Relaxed structures: amorphous SiO2/HfO2 with an oxide layer of 75% Ga and 25% Zr

Each slab has the added oxide between SiO2 below and HfO2 above. Learned potentials melted, quenched and relaxed it. DFT then relaxed only its middle, for up to 12 steps.

A slab (Ga6Hf24O109Si24Zr2), relaxed in r2SCAN:
165
Lattice="10.5 0 0 0 10.5 0 0 0 29" pbc="T T F"
O 4.412 6.795 5.396
O 7.144 5.593 5.497
O 6.762 8.245 5.535
O 9.366 8.758 5.544
O 7.743 0.365 5.729
O 1.712 7.989 5.726
O 1.966 5.513 5.931
Si 6.051 6.814 5.91
O 9.973 4.476 5.978
Si 2.872 6.86 6.116
Si 7.913 9.271 6.124
O 7.751 3.126 6.274
Si 8.308 4.665 6.3
O 5.55 1.588 6.405
Si 0.274 8.526 6.364
Si 7.18 1.645 6.604
Si 0.908 4.649 6.837
O 0.64 10.018 6.855
O 3.124 0.401 6.956
O 1.903 3.441 7.36
Si 4.538 0.977 7.523
O 5.881 6.712 7.522
O 10.245 7.582 7.563
O 8.402 5.485 7.698
O 3.268 7.054 7.694
Si 1.796 0.036 7.826
O 7.734 9.245 7.773
O 4.245 4.676 7.898
O 7.498 1.3 8.182
O 0.429 5.288 8.27
Si 4.544 6.226 8.28
Si 9.655 6.299 8.348
Si 3.195 3.532 8.372
O 5.365 10.351 8.373
O 4.045 2.17 8.481
O 1.057 1.199 8.72
Si 6.973 10.341 8.731
O 2.264 9.379 8.871
O 4.623 6.631 9.833
O 2.736 3.825 9.921
O 9.472 6.444 9.933
O 9.924 10.167 10.208
Si 0.574 0.846 10.265
O 7.251 10.168 10.277
O 7.04 5.941 10.496
Si 2.636 9.442 10.452
O 1.92 0.308 10.986
Si 5.513 5.989 11.013
O 4.151 9.371 10.985
Si 8.371 6.64 11.071
Si 8.615 9.814 11.081
O 10.402 1.962 11.191
O 1.854 8.202 11.158
O 4.872 4.554 11.285
O 8.495 8.23 11.339
Si 3.354 3.972 11.418
O 10.497 4.188 12.206
O 3.435 2.632 12.281
O 2.461 5.08 12.255
O 5.573 6.989 12.312
O 8.505 0.005 12.524
Si 9.872 2.712 12.528
O 8.266 2.937 12.462
Ga 4.546 8.551 12.547
O 8.491 6.115 12.626
O 0.59 6.831 12.808
Si 1.682 8.097 12.756
Si 0.998 5.198 12.909
O 6.153 1.753 13.418
O 1.006 9.393 13.43
O 6.353 4.52 13.546
O 3.105 7.836 13.495
Si 7.144 3.093 13.594
Ga 4.342 2.126 13.744
Ga 9.329 7.422 13.684
Ga 6.748 6.455 13.85
O 5.314 9.578 13.812
O 10.206 2.023 13.959
O 7.609 8.196 13.954
Zr 7.15 10.213 13.953
O 0.746 4.929 14.453
O 3.184 1.052 14.714
Ga 1.889 10.208 14.795
O 5.336 6.346 15.115
O 7.541 3.084 15.175
O 4.512 3.214 15.319
O 10.066 7.693 15.251
O 7.801 5.912 15.501
Ga 9.763 1.49 15.663
O 7.987 0.152 15.754
Hf 6.149 4.472 15.784
O 2.612 6.013 15.845
Si 1.349 5.058 15.937
Zr 3.923 7.483 16.021
O 0.905 0.599 16.109
O 2.601 9.074 16.098
O 1.584 3.521 16.364
Hf 3.012 2.255 16.467
Hf 9.046 6.885 16.716
O 0.213 5.58 16.988
O 5.375 8.952 17.242
O 9.499 2.101 17.303
Hf 6.967 10.193 17.524
O 5.917 1.378 17.607
O 6.095 4.809 17.725
O 0.105 8.501 17.663
O 4.149 6.75 17.837
O 8.017 8.266 17.847
Hf 1.622 9.806 17.843
O 3.016 0.923 18.033
O 3.847 3.289 17.986
O 8.747 5.691 18.482
O 8.273 0.019 19.033
Hf 4.146 5.037 19
Hf 0.305 5.166 19.038
O 2.244 5.246 18.956
O 2.823 8.791 18.951
Hf 4.681 1.652 19.079
Hf 4.683 8.375 19.112
Hf 9.409 1.789 19.203
Hf 9.481 8.769 19.244
Hf 7.232 4.832 19.37
O 8.012 3.106 19.533
O 0.314 10.379 19.535
O 0.293 3.255 19.722
O 5.458 10.245 19.657
O 5.45 3.463 19.832
O 5.666 6.586 19.793
O 0.118 6.983 19.814
O 4.25 1.56 21.391
O 9.504 1.559 21.366
O 4.249 5.059 21.389
O 9.502 5.058 21.366
O 4.249 8.559 21.39
O 9.502 8.558 21.366
O 1.532 1.552 21.576
O 6.777 1.561 21.574
O 1.531 5.054 21.573
O 6.776 5.059 21.575
O 1.532 8.555 21.576
O 6.774 8.56 21.577
Hf 0.417 3.303 21.852
Hf 5.662 3.309 21.872
Hf 0.416 6.804 21.852
Hf 5.662 6.808 21.872
Hf 0.417 10.304 21.854
Hf 5.662 10.31 21.871
Hf 2.997 1.553 22.974
Hf 8.254 1.558 22.954
Hf 2.996 5.053 22.971
Hf 8.254 5.057 22.954
Hf 2.997 8.553 22.973
Hf 8.253 8.558 22.954
O 4.293 3.307 23.348
O 9.547 3.305 23.322
O 4.293 6.805 23.347
O 9.546 6.809 23.321
O 4.292 10.307 23.346
O 9.545 10.308 23.322
O 1.849 3.304 23.389
O 7.107 3.31 23.39
O 1.849 6.803 23.39
O 7.107 6.808 23.388
O 1.849 10.303 23.394
O 7.106 10.311 23.389

A slab (Ga6Hf24O109Si24Zr2), relaxed in r2SCAN:
165
Lattice="10.5 0 0 0 10.5 0 0 0 29" pbc="T T F"
O 4.008 6.889 5.469
O 0.987 2.714 5.607
O 1.86 5.415 5.595
O 1.375 8.033 5.653
O 0.278 0.039 5.8
O 5.607 4.732 5.839
O 6.736 7.254 5.854
O 9.162 8.438 6.007
Si 2.464 6.873 6.066
O 5.872 1.86 6.19
Si 0.933 4.253 6.229
Si 5.41 6.345 6.163
O 9.908 4.815 6.334
Si 0.179 8.973 6.306
Si 1.073 1.298 6.459
O 6.916 9.828 6.453
Si 7.649 8.38 6.645
O 2.594 0.757 6.68
Si 6.163 3.413 6.657
O 7.766 3.491 6.675
Si 6.219 0.589 7.187
Si 8.824 4.387 7.475
O 2.664 7.051 7.686
O 1.383 4.031 7.758
O 5.21 6.527 7.762
O 4.829 0.07 7.883
O 0.377 8.959 7.904
O 0.527 1.597 7.989
Si 3.307 0.58 8.135
O 5.564 3.476 8.157
O 8.032 5.595 8.155
O 7.292 1.156 8.299
O 7.77 8.082 8.255
Si 3.836 6.4 8.613
Si 0.557 3.048 8.737
O 9.531 3.603 8.715
O 3.46 4.846 8.736
O 3.392 2.081 8.757
Si 4.21 3.451 9.021
O 2.446 10.055 9.097
Si 7.991 6.809 9.198
Si 1.08 9.184 9.341
Si 7.244 1.097 9.926
O 9.356 7.026 9.999
O 4.226 6.995 10.088
O 1.319 7.774 10.119
O 1.143 2.766 10.211
O 6.815 6.496 10.224
O 0.692 5.19 10.271
O 7.192 10.046 10.306
O 0.029 9.938 10.373
O 5.879 1.699 10.529
O 4.423 3.675 10.621
Si 0.256 6.686 10.73
O 8.42 1.859 10.807
Si 5.522 6.892 11.108
Si 0.941 3.959 11.291
Si 4.938 2.496 11.55
O 5.879 8.333 11.784
Si 7 9.475 11.818
Si 9.977 9.772 11.875
O 3.734 1.549 12.067
O 8.56 9.056 12.125
Si 9.153 2.138 12.227
O 10.144 3.429 12.207
O 5.379 5.856 12.3
O 0.14 6.552 12.303
O 2.079 4.266 12.367
O 10.034 0.783 12.583
O 6.565 0.095 12.867
O 0.495 9.093 12.929
O 5.654 3.019 12.959
Si 3.226 1.198 13.549
O 8.224 2.323 13.556
Ga 5.404 4.811 13.746
O 2.732 10.134 13.691
Ga 0.092 7.429 13.943
Ga 6.309 1.476 13.969
O 1.923 2.057 14.02
Zr 1.451 4.16 14.261
O 3.731 4.962 14.486
O 8.831 7.246 14.484
Zr 0.842 10.359 14.537
O 1.347 6.212 14.619
O 4.501 1.084 14.659
O 9.84 4.247 15.012
O 6.679 4.815 15.085
O 3.783 8.24 15.445
O 10.151 1.112 15.636
Hf 8.822 2.547 15.558
Hf 8.455 5.783 15.576
O 0.578 8.595 15.578
Ga 3.734 10.047 15.554
O 7.031 1.449 15.685
Hf 3.091 6.46 15.666
O 2.085 0.344 16.129
O 1.996 4.25 16.225
O 7.9 3.601 17.031
O 4.451 5.933 17.178
O 9.849 6.27 17.197
O 7.311 6.372 17.176
O 4.725 10.418 17.153
Ga 6.004 1.29 17.255
Ga 0.532 8.262 17.447
O 5.111 2.923 17.452
O 10.296 2.883 17.466
O 9.795 9.82 17.462
Hf 0.693 0.868 17.58
Hf 6.147 4.759 17.553
O 1.914 6.772 17.552
Hf 0.774 4.806 17.672
O 1.747 9.52 18.296
O 7.481 1.163 18.428
O 2.329 1.542 18.581
Hf 3.666 2.942 18.937
Hf 8.74 3.025 18.887
Hf 3.487 6.342 18.891
Hf 8.514 6.584 18.882
Hf 3.564 10.061 18.868
O 2.295 4.567 18.972
O 7.48 8.291 19.04
Hf 8.521 9.931 18.969
O 7.431 4.7 19.172
O 10.078 8.02 19.273
O 4.274 8.199 19.283
O 9.951 1.179 19.374
O 10.002 4.668 19.359
O 4.823 4.763 19.363
O 4.738 1.21 19.456
O 3.579 2.941 21.027
O 8.829 2.944 21.016
O 3.578 6.44 21.028
O 8.832 6.446 21.013
O 3.575 9.948 21.028
O 8.829 9.955 21.013
O 0.861 2.945 21.219
O 6.107 2.942 21.221
O 0.861 6.442 21.215
O 6.107 6.445 21.214
O 0.858 9.947 21.221
O 6.104 9.945 21.215
Hf 4.99 1.194 21.511
Hf 10.244 1.197 21.501
Hf 4.993 4.693 21.508
Hf 10.246 4.693 21.498
Hf 4.992 8.194 21.508
Hf 10.248 8.194 21.497
Hf 2.33 2.942 22.613
Hf 7.584 2.943 22.604
Hf 2.329 6.44 22.611
Hf 7.583 6.445 22.598
Hf 2.328 9.944 22.614
Hf 7.582 9.945 22.6
O 1.183 1.195 23.035
O 3.626 1.193 22.989
O 6.436 1.192 23.033
O 8.878 1.197 22.977
O 1.182 4.694 23.035
O 3.627 4.689 22.984
O 6.437 4.697 23.029
O 8.877 4.696 22.969
O 1.185 8.191 23.029
O 3.627 8.192 22.984
O 6.438 8.196 23.028
O 8.88 8.197 22.966

A slab (Ga6Hf24O109Si24Zr2), relaxed in r2SCAN:
165
Lattice="10.5 0 0 0 10.5 0 0 0 29" pbc="T T F"
O 7.545 0.778 5.339
O 10.329 0.141 5.455
O 1.851 8.677 5.567
O 4.796 1.503 5.683
O 2.276 0.732 5.833
O 2.401 5.958 5.785
O 6.737 3.185 5.851
Si 8.825 0.057 6.068
Si 6.364 1.635 6.096
O 4.416 7.71 6.068
O 8.548 8.969 6.063
Si 2.773 7.508 6.221
Si 1.202 10.078 6.161
O 2.776 3.269 6.343
O 6.147 5.694 6.263
Si 3.366 1.736 6.45
O 0.393 4.509 6.799
Si 2.027 4.667 6.753
Si 6.69 4.343 6.964
O 9.346 6.672 7.004
Si 5.548 6.995 7.025
Si 8.456 7.984 7.329
O 8.212 4.478 7.507
O 6.854 7.806 7.537
O 8.913 0.657 7.6
Si 9.656 5.201 7.615
O 6.475 1.238 7.679
O 2.497 7.604 7.82
O 0.888 9.844 7.751
O 3.584 1.217 7.966
O 5.593 3.934 8.106
O 2.55 5.073 8.241
O 4.798 6.534 8.385
O 9.142 8.653 8.633
Si 7.773 1.135 8.662
Si 3.217 6.475 8.731
Si 0.05 9.358 9.053
O 10.115 5.268 9.162
Si 3.878 1.143 9.558
O 8.176 2.364 9.639
Si 5.387 3.676 9.694
O 7.332 10.454 9.676
O 5.164 2.082 9.909
O 0.991 8.344 9.92
O 10.305 0.114 10.04
O 4.208 10.113 10.026
O 4.043 4.278 10.338
O 2.831 6.535 10.28
O 6.688 4.289 10.428
O 2.647 1.628 10.545
Si 10.411 5.007 10.728
Si 7.852 3.285 10.986
O 1.425 4.459 11.052
Si 2.918 5.106 11.099
Si 7.374 10.027 11.224
O 9.272 4.03 11.311
O 7.65 8.449 11.322
Si 0.797 7.809 11.428
O 10.373 6.476 11.452
Si 4.498 9.764 11.602
Si 10.133 0.021 11.652
O 4.439 8.182 11.93
O 8.597 0.36 11.975
O 5.965 10.351 11.974
Si 2.379 1.311 12.14
O 10.287 8.926 12.075
O 7.204 2.607 12.281
O 0.804 0.868 12.351
O 3.37 0.048 12.478
O 3.483 5.631 12.522
O 1.964 7.744 12.514
Ga 8.56 7.857 12.736
Si 3.475 7.238 12.852
O 2.643 2.517 13.157
O 8.31 6.239 13.397
Ga 6.686 2.632 14.014
O 8.766 8.963 14.127
O 3.903 7.393 14.379
Ga 3.097 2.994 14.849
O 5.059 3.209 14.751
O 7.846 3.775 14.865
O 7.416 1.329 15.112
Hf 8.169 5.75 15.242
O 6.047 9.366 15.29
O 2.626 9.849 15.372
Zr 7.924 9.949 15.487
O 9.968 0.908 15.611
O 3.055 4.691 15.559
Ga 4.839 4.831 15.743
Hf 4.233 8.805 15.716
Ga 1.163 0.328 15.819
O 6.24 5.981 15.991
O 2.263 1.884 16.15
O 9.75 4.658 16.111
Zr 9.06 2.694 16.167
O 8.94 7.234 16.374
O 4.119 7.638 17.349
O 7.543 2.56 17.49
O 1.157 7.453 17.639
O 7.805 10.136 17.591
O 4.623 10.173 17.62
O 4.667 2.206 17.712
O 4.638 5.033 17.745
Hf 9.973 6.159 17.689
O 1.254 10.326 17.667
O 1.209 4.931 17.794
Hf 2.985 0.963 17.915
O 7.992 5.285 17.939
Ga 6.296 6.062 18.012
Hf 6.303 1.055 18.131
Hf 2.767 6.234 18.082
O 9.887 2.762 18.304
O 6.374 7.704 18.863
O 9.632 7.663 19.099
Hf 0.982 8.909 19.121
O 2.626 2.433 19.198
Hf 0.949 3.617 19.216
Hf 8.05 3.689 19.182
Hf 4.539 8.771 19.173
Hf 8.137 8.97 19.227
Hf 4.578 3.577 19.251
O 2.837 7.641 19.538
O 6.344 2.38 19.635
O 2.897 10.185 19.623
O 2.904 4.921 19.701
O 6.245 4.904 19.681
O 9.821 4.886 19.711
O 9.808 10.104 19.71
O 6.266 10.153 19.695
O 1.058 3.742 21.337
O 4.559 3.741 21.334
O 8.061 3.744 21.332
O 1.051 8.993 21.329
O 4.56 8.992 21.329
O 8.07 8.993 21.329
O 1.058 1.02 21.524
O 4.559 1.017 21.525
O 8.061 1.02 21.521
O 1.056 6.268 21.525
O 4.557 6.266 21.526
O 8.058 6.269 21.521
Hf 2.805 5.152 21.819
Hf 6.308 5.153 21.816
Hf 9.806 5.151 21.817
Hf 2.806 10.406 21.812
Hf 6.311 10.405 21.811
Hf 9.809 10.401 21.814
Hf 1.058 2.486 22.919
Hf 4.559 2.489 22.916
Hf 8.061 2.487 22.914
Hf 1.055 7.74 22.913
Hf 4.558 7.739 22.913
Hf 8.06 7.739 22.912
O 2.808 1.34 23.34
O 6.31 1.34 23.339
O 9.808 1.336 23.342
O 2.808 3.782 23.292
O 6.31 3.781 23.287
O 9.804 3.779 23.291
O 2.807 6.593 23.341
O 6.308 6.591 23.339
O 9.805 6.588 23.341
O 2.804 9.032 23.281
O 6.311 9.032 23.281
O 9.809 9.031 23.292

A slab (Ga6Hf24O109Si24Zr2), relaxed in r2SCAN:
165
Lattice="10.5 0 0 0 10.5 0 0 0 29" pbc="T T F"
O 3.939 5.173 5.439
O 6.318 6.711 5.416
O 8.316 8.392 5.594
O 9.181 1.003 5.736
O 1.421 1.264 5.67
O 1.202 4.577 5.734
O 3.978 0.631 5.871
O 8.992 4.563 5.932
O 10.44 6.802 5.942
O 5.67 9.144 5.902
O 0.269 9.429 5.87
O 6.534 1.057 6.095
Si 5.37 5.598 6.107
Si 6.825 8.054 6.177
Si 0.126 0.5 6.253
O 6.305 4.277 6.264
Si 2.709 4.539 6.327
Si 9.786 8.22 6.301
Si 10.389 5.257 6.415
Si 5.329 0.082 6.545
Si 2.78 1.459 6.539
O 3.137 3.019 6.624
Si 7.97 1.132 6.817
Si 7.769 4.099 6.922
O 8.038 2.604 7.452
O 4.993 6.322 7.508
O 2.613 5.385 7.711
O 7.034 8.044 7.806
O 0.086 0.824 7.866
O 9.595 8.329 7.916
O 8.042 10.459 7.929
O 2.591 0.856 8.04
O 10.423 5.112 8.049
O 5.168 0.045 8.168
O 7.86 4.992 8.272
Si 8.206 8.943 8.495
Si 3.793 6.082 8.551
Si 1.27 0.757 8.967
Si 9.235 4.966 9.141
O 3.377 7.466 9.221
O 4.436 5.071 9.633
O 1.277 9.8 9.649
Si 5.078 0.326 9.821
O 9.334 3.525 9.865
O 0.887 1.896 10.034
O 8.122 8.786 10.069
O 4.287 1.695 10.297
O 9.275 5.983 10.396
O 4.457 9.468 10.477
O 6.49 0.561 10.602
Si 9.969 2.331 10.685
Si 3.767 8.02 10.701
O 8.945 1.106 10.76
Si 5.235 5.399 11.001
O 6.83 5.571 10.954
Si 1.223 9.286 11.169
O 2.34 8.165 11.449
O 4.641 6.868 11.469
Si 4.105 2.698 11.61
O 2.611 3.331 11.551
Si 8.693 8.646 11.565
O 10.295 8.695 11.583
Si 7.658 0.753 11.696
Si 8.239 5.854 11.677
O 5.068 4.008 11.807
O 1.578 0.091 12.072
O 10.275 2.727 12.253
O 8.209 7.33 12.326
O 8.05 9.845 12.43
Ga 1.533 2.735 12.791
O 8.603 4.845 12.851
O 7.507 1.733 12.969
O 4.247 1.877 12.979
O 3.633 9.761 13.489
Si 2.163 10.346 13.583
Ga 9.579 3.748 13.835
O 1.804 1.396 14.127
O 0.91 3.801 14.277
O 1.135 9.32 14.28
Ga 4.623 2.08 14.731
Zr 7.453 1.521 14.998
O 5.636 0.495 15.094
O 6.111 3.205 15.053
Ga 4.369 9.433 15.111
Zr 10.064 8.985 15.332
O 8.866 3.036 15.365
Ga 1.747 2.682 15.495
O 9.607 7.15 15.512
O 6.854 6.485 15.607
O 4.019 7.69 15.617
O 8.694 10.475 15.557
O 3.506 3.223 15.658
Ga 6.138 4.847 15.796
O 3.18 10.49 16.09
Hf 8.326 6.612 16.928
O 7.36 4.696 17.246
O 0.036 9.317 17.239
O 7.404 1.642 17.275
O 1.703 2.559 17.267
O 4.91 5.098 17.289
Hf 3.903 7.024 17.425
O 9.851 5.119 17.529
O 7.969 8.594 17.507
O 9.945 1.654 17.63
O 5.146 8.815 17.606
Hf 8.794 3.33 17.734
O 4.515 1.729 17.8
O 2.424 5.524 17.821
Hf 8.751 10.497 17.761
Hf 3.476 3.57 17.862
Hf 3.668 10.279 17.952
O 2.611 8.352 18.216
Hf 6.14 1.661 19.033
Hf 0.899 1.826 19.046
Hf 0.802 5.161 18.97
O 7.471 6.699 18.965
Hf 6.472 8.559 19.05
Hf 0.88 8.873 19.034
O 2.06 0.18 19.077
Hf 6.252 5.089 19.053
O 7.356 10.449 19.216
O 7.41 3.328 19.288
O 2.134 3.476 19.416
O 4.942 6.878 19.39
O 0.079 7.025 19.424
O 10.066 3.473 19.471
O 4.847 3.556 19.491
O 10.04 10.431 19.516
O 4.922 10.456 19.599
O 0.807 1.71 21.162
O 6.057 1.711 21.164
O 0.807 5.22 21.16
O 6.057 5.216 21.164
O 0.809 8.717 21.161
O 6.058 8.717 21.163
O 3.53 1.72 21.357
O 8.779 1.721 21.357
O 3.53 5.22 21.358
O 8.778 5.22 21.356
O 3.53 8.719 21.357
O 8.781 8.718 21.357
Hf 9.893 3.471 21.646
Hf 4.645 6.971 21.647
Hf 9.895 6.97 21.645
Hf 4.646 10.47 21.647
Hf 9.896 10.47 21.645
Hf 4.644 3.47 21.65
Hf 2.059 1.717 22.746
Hf 7.31 1.717 22.748
Hf 2.058 5.219 22.746
Hf 7.31 5.219 22.748
Hf 2.059 8.718 22.746
Hf 7.311 8.718 22.747
O 0.767 3.471 23.116
O 6.017 3.469 23.121
O 0.766 6.971 23.118
O 6.017 6.973 23.12
O 0.766 10.469 23.118
O 6.017 10.47 23.119
O 3.207 3.469 23.174
O 8.458 3.47 23.174
O 3.207 6.969 23.171
O 8.459 6.967 23.172
O 3.207 10.469 23.17
O 8.458 10.468 23.17

A slab (Ga6Hf24O109Si24Zr2), relaxed in r2SCAN:
165
Lattice="10.5 0 0 0 10.5 0 0 0 29" pbc="T T F"
O 1.486 5.811 5.277
O 2.027 2.975 5.533
O 1.448 0.438 5.571
O 0.643 8.482 5.634
O 3.98 1.221 5.949
O 9.312 0.175 5.952
O 10.128 4.132 6.03
Si 1.259 4.335 5.991
O 6.756 0.891 6.114
Si 1.515 7.2 6.187
O 5.111 9.277 6.195
Si 0.287 9.986 6.193
Si 2.407 1.551 6.267
O 3.102 7.544 6.4
Si 5.26 0.381 6.519
Si 8.188 0.898 6.926
Si 4.492 8.036 7.078
O 7.865 5.227 7.207
O 8.543 2.497 7.253
Si 9.067 4.085 7.286
O 5.612 6.841 7.274
O 1.867 4.511 7.494
O 0.76 6.857 7.593
O 0.387 9.993 7.816
O 2.063 1.444 7.897
O 5.217 0.581 8.12
Si 6.961 6.324 8.072
O 8.077 10.421 8.271
Si 0.943 5.465 8.414
O 10.018 4.666 8.537
O 7.754 7.709 8.505
O 4.125 8.691 8.535
Si 0.948 0.635 8.818
Si 4.861 9.972 9.228
O 6.485 5.35 9.278
Si 7.72 9.157 9.269
O 10.313 1.603 9.452
O 1.795 5.614 9.767
O 3.034 3.166 9.917
O 6.228 9.393 9.867
O 1.59 10.298 10.05
O 4.202 0.549 10.308
O 5.49 2.978 10.5
Si 5.818 4.599 10.544
Si 2.894 4.695 10.509
O 8.691 9.018 10.57
Si 4.092 2.127 10.695
O 8.999 3.532 10.721
O 4.363 5.338 10.681
Si 9.862 2.194 10.902
O 9.273 5.964 11.231
O 1.265 7.871 11.25
Si 1.396 9.474 11.438
O 8.809 1.278 11.693
O 6.882 4.822 11.742
O 0.73 2.389 11.757
Si 8.506 4.665 11.774
O 2.25 4.562 12.004
Ga 0.121 6.745 12.052
Si 9.028 9.271 12.138
O 3.397 2.187 12.204
O 0.012 9.954 12.182
O 2.608 9.836 12.432
Si 2.016 3.023 12.485
O 7.843 9.958 12.994
Si 8.058 1.082 13.135
O 9.342 7.913 13.057
O 6.711 1.939 13.179
O 8.928 4.274 13.311
O 0.699 6.133 13.709
O 4.081 7.195 13.916
O 1.684 3.199 14.051
Ga 2.371 6.669 14.16
Ga 2.363 9.814 14.183
O 9.002 1.378 14.409
Ga 6.071 2.744 14.646
O 4.908 4.09 14.659
O 1.489 8.309 14.833
O 1.321 0.684 14.872
Hf 10.014 7.681 14.976
O 3.934 9.656 15.148
Zr 9.298 4.078 15.235
Si 1.553 2.237 15.363
O 9.163 6.049 15.743
Zr 4.723 7.527 15.727
Ga 9.97 0.566 15.794
O 5.542 1.376 15.769
O 7.554 3.266 15.771
O 2.851 5.927 15.813
O 9.347 9.309 15.786
Ga 3.65 4.146 15.902
O 0.078 2.568 15.978
Si 4.862 0.021 16.17
O 2.842 2.537 16.222
O 6.213 6.495 16.435
O 5.991 9.336 16.476
O 0.833 0.313 17.421
O 8.848 0.803 17.447
O 3.869 0.172 17.497
O 8.927 4.253 17.617
O 0.986 4.581 17.55
O 0.929 7.758 17.596
O 3.645 7.819 17.589
O 3.78 4.673 17.674
Hf 7.704 2.55 17.766
Hf 7.561 5.872 17.821
O 8.408 7.771 17.889
Hf 7.584 9.641 17.893
Hf 2.162 6.023 17.952
Hf 2.07 9.42 18.027
O 6.438 3.978 18.275
O 6.472 1.061 18.382
Hf 10.245 0.827 19.195
Hf 10.324 4.234 19.173
O 6.047 6.242 19.196
Hf 10.046 7.712 19.248
O 6.043 9.276 19.206
Hf 4.775 0.655 19.271
Hf 4.809 4.397 19.275
Hf 4.792 7.755 19.321
O 0.763 2.473 19.425
O 4.05 2.499 19.641
O 8.707 2.476 19.59
O 8.761 5.964 19.646
O 0.799 6.096 19.557
O 0.801 9.464 19.571
O 8.749 9.635 19.624
O 3.469 6.063 19.724
O 3.451 9.505 19.713
O 4.664 0.764 21.365
O 9.911 0.774 21.353
O 4.668 4.267 21.363
O 9.912 4.271 21.357
O 4.668 7.759 21.368
O 9.915 7.768 21.358
O 2.137 0.759 21.549
O 7.383 0.774 21.557
O 2.137 4.259 21.551
O 7.385 4.276 21.562
O 2.141 7.758 21.556
O 7.386 7.771 21.56
Hf 3.253 2.511 21.843
Hf 8.499 2.524 21.842
Hf 3.255 6.007 21.846
Hf 8.501 6.023 21.846
Hf 3.254 9.51 21.848
Hf 8.498 9.523 21.84
Hf 0.664 0.762 22.937
Hf 0.665 4.26 22.941
Hf 0.666 7.76 22.942
Hf 5.915 0.769 22.951
Hf 5.914 4.269 22.953
Hf 5.917 7.767 22.955
O 4.621 2.519 23.32
O 9.871 2.519 23.313
O 4.618 6.011 23.328
O 9.869 6.017 23.319
O 4.617 9.516 23.326
O 9.868 9.523 23.311
O 1.813 2.508 23.364
O 7.064 2.52 23.373
O 1.81 6.007 23.365
O 7.063 6.023 23.379
O 1.809 9.509 23.365
O 7.06 9.521 23.37
